Relaxed crystal structures

Ag2InS2I (Cmc21), relaxed in r2SCAN+rVV10:
{"group": "Cmc2_1", "cell": {"a": 4.092, "b": 23.062, "c": 6.86}, "sites": [["Ag", "4a", 0, 0.5942, 0.015], ["Ag", "4a", 0, 0.7049, 0.4909], ["In", "4a", 0, 0.0504, 0.4971], ["S", "4a", 0, 0.0486, 0.8593], ["S", "4a", 0, 0.6023, 0.3813], ["I", "4a", 0, 0.7135, 0.904]]}

Ag2InS2Cl (Cmc21), relaxed in r2SCAN+rVV10:
{"group": "Cmc2_1", "cell": {"a": 4.001, "b": 21.766, "c": 6.655}, "sites": [["Ag", "4a", 0, 0.6162, 0.005], ["Ag", "4a", 0, 0.6953, 0.6253], ["In", "4a", 0, 0.0504, 0.5066], ["S", "4a", 0, 0.0556, 0.8781], ["S", "4a", 0, 0.6081, 0.3916], ["Cl", "4a", 0, 0.7344, 0.9799]]}

Ag2GaS2Cl (Cmc21), relaxed in r2SCAN+rVV10:
{"group": "Cmc2_1", "cell": {"a": 3.678, "b": 22.14, "c": 6.414}, "sites": [["Ag", "4a", 0, 0.6101, 0], ["Ag", "4a", 0, 0.6916, 0.6352], ["Ga", "4a", 0, 0.0488, 0.4788], ["S", "4a", 0, 0.0435, 0.833], ["S", "4a", 0, 0.6061, 0.3893], ["Cl", "4a", 0, 0.2079, 0.9279]]}

Ag2InS2I (Cmc21), relaxed in r2SCAN+rVV10:
{"group": "Cmc2_1", "cell": {"a": 4.042, "b": 23.763, "c": 6.519}, "sites": [["Ag", "4a", 0, 0.1076, 0], ["Ag", "4a", 0, 0.1855, 0.3586], ["In", "4a", 0, 0.4496, 0.0022], ["S", "4a", 0, 0.1055, 0.605], ["S", "4a", 0, 0.4527, 0.6229], ["I", "4a", 0, 0.2943, 0.5509]]}

Ag3GeS3Cl (Cmc21), relaxed in r2SCAN:
{"group": "Cmc2_1", "cell": {"a": 8.023, "b": 14.016, "c": 6.539}, "sites": [["Ag", "8b", 0.2125, 0.176, 0.99], ["Ag", "4a", 0, 0.5836, 0.4883], ["Ge", "4a", 0, 0.083, 0.458], ["S", "8b", 0.2309, 0.1551, 0.3707], ["S", "4a", 0, 0.0689, 0.8164], ["Cl", "4a", 0, 0.5952, 0.8874]]}

Ag3GeS3Cl (Cmc21), relaxed in r2SCAN+rVV10:
{"group": "Cmc2_1", "cell": {"a": 7.85, "b": 14.067, "c": 6.406}, "sites": [["Ag", "8b", 0.2018, 0.1935, 0.99], ["Ag", "4a", 0, 0.5509, 0.4823], ["Ge", "4a", 0, 0.078, 0.4587], ["S", "8b", 0.2406, 0.1425, 0.3627], ["S", "4a", 0, 0.0733, 0.8208], ["Cl", "4a", 0, 0.6194, 0.8662]]}

Ag3GeS3Cl (P21), relaxed in r2SCAN+rVV10:
{"group": "P2_1", "cell": {"a": 7.785, "b": 6.257, "c": 7.848, "beta": 115.49}, "sites": [["Ag", "2a", 0.0098, 0, 0.1404], ["Ag", "2a", 0.4294, 0.5004, 0.4122], ["Ag", "2a", 0.4466, 0.4091, 0.0077], ["Ge", "2a", 0.0668, 0.0242, 0.6474], ["S", "2a", 0.0975, 0.6094, 0.1964], ["S", "2a", 0.1144, 0.662, 0.6464], ["S", "2a", 0.3557, 0.158, 0.7423], ["Cl", "2a", 0.3754, 0.1078, 0.2501]]}

Ag2InS2I (Pnma), relaxed in r2SCAN+rVV10:
{"group": "Pnma", "cell": {"a": 6.515, "b": 4.042, "c": 23.573}, "sites": [["Ag", "4c", 0.1838, 0.25, 0.3582], ["Ag", "4c", 0.5364, 0.25, 0.4361], ["In", "4c", 0.1872, 0.75, 0.1992], ["S", "4c", 0.7897, 0.25, 0.3564], ["S", "4c", 0.8074, 0.75, 0.2022], ["I", "4c", 0.7712, 0.25, 0.5414]]}

Ag2InS2I (I-4m2), relaxed in r2SCAN+rVV10:
{"group": "I-4m2", "cell": {"a": 4.129, "c": 19.072}, "sites": [["Ag", "4e", 0, 0, 0.6488], ["In", "2a", 0, 0, 0], ["S", "4f", 0, 0.5, 0.0737], ["I", "2d", 0, 0.5, 0.75]]}
